Relaxed crystal structures

MoAs2Te2 (R3m), relaxed in r2SCAN+rVV10:
{"group": "R3m", "cell": {"a": 3.562, "c": 34.912}, "sites": [["Mo", "3a", 0, 0, 0], ["Te", "3a", 0, 0, 0.3846], ["Te", "3a", 0, 0, 0.282], ["As", "3a", 0, 0, 0.1467], ["As", "3a", 0, 0, 0.8527]]}

WAs2Te2 (R3m), relaxed in r2SCAN+rVV10:
{"group": "R3m", "cell": {"a": 3.558, "c": 35.036}, "sites": [["W", "3a", 0, 0, 0], ["Te", "3a", 0, 0, 0.3845], ["Te", "3a", 0, 0, 0.2821], ["As", "3a", 0, 0, 0.1469], ["As", "3a", 0, 0, 0.8529]]}

MoAs2Te2 (R-3m), relaxed in r2SCAN+rVV10:
{"group": "R-3m", "cell": {"a": 3.565, "c": 70.018}, "sites": [["Mo", "6c", 0, 0, 0.384], ["Te", "6c", 0, 0, 0.6918], ["Te", "6c", 0, 0, 0.7429], ["As", "6c", 0, 0, 0.4569], ["As", "6c", 0, 0, 0.1432]]}

MoAs2Te2 (P63/mmc), relaxed in r2SCAN+rVV10:
{"group": "P6_3/mmc", "cell": {"a": 3.565, "c": 23.836}, "sites": [["Mo", "2c", "1/3", "2/3", 0.25], ["Te", "4e", 0, 0, 0.175], ["As", "4f", "1/3", "2/3", 0.5288]]}

SiTe4 (P-4), relaxed in r2SCAN+rVV10:
{"group": "P-4", "cell": {"a": 5.64, "c": 5.376}, "sites": [["Si", "1a", 0, 0, 0], ["Te", "4h", 0.3418, 0.1856, 0.2436]]}

Y2PtTe2 (R-3m), relaxed in r2SCAN:
{"group": "R-3m", "cell": {"a": 4.336, "c": 29.736}, "sites": [["Pt", "3a", 0, 0, 0], ["Y", "6c", 0, 0, 0.3872], ["Te", "6c", 0, 0, 0.2249]]}

As2Te3 (C2/m), relaxed in vdW-DF3-opt2:
{"group": "C2/m", "cell": {"a": 14.321, "b": 4.063, "c": 9.899, "beta": 96.12}, "sites": [["As", "4i", 0.1153, 0, 0.4446], ["As", "4i", 0.2987, 0, 0.8591], ["Te", "4i", 0.1239, 0, 0.9623], ["Te", "4i", 0.2811, 0, 0.3401], ["Te", "4i", 0.4704, 0, 0.7154]]}

WMo3As8Te8 (P3m1), relaxed in vdW-DF3-opt2:
{"group": "P3m1", "cell": {"a": 7.141, "c": 11.503}, "sites": [["W", "1a", 0, 0, 0.0003], ["Mo", "3d", 0.4997, 0.5003, 0.0004], ["Te", "1b", "1/3", "2/3", 0.1572], ["Te", "3d", 0.8332, 0.1668, 0.157], ["Te", "1b", "1/3", "2/3", 0.844], ["Te", "3d", 0.8331, 0.1669, 0.8441], ["As", "1a", 0, 0, 0.433], ["As", "3d", 0.4999, 0.5001, 0.433], ["As", "1c", "2/3", "1/3", 0.5542], ["As", "3d", 0.1666, 0.8334, 0.5544]]}

WMo3As8Te8 (P3m1), relaxed in r2SCAN+rVV10:
{"group": "P3m1", "cell": {"a": 7.131, "c": 11.766}, "sites": [["W", "1a", 0, 0, 0], ["Mo", "3d", 0.4996, 0.5004, 0], ["Te", "1b", "1/3", "2/3", 0.1524], ["Te", "3d", 0.8333, 0.1667, 0.152], ["Te", "1b", "1/3", "2/3", 0.8478], ["Te", "3d", 0.8333, 0.1667, 0.8482], ["As", "1a", 0, 0, 0.4354], ["As", "3d", 0.5, 0.5, 0.4354], ["As", "1c", "2/3", "1/3", 0.552], ["As", "3d", 0.1666, 0.8334, 0.5521]]}
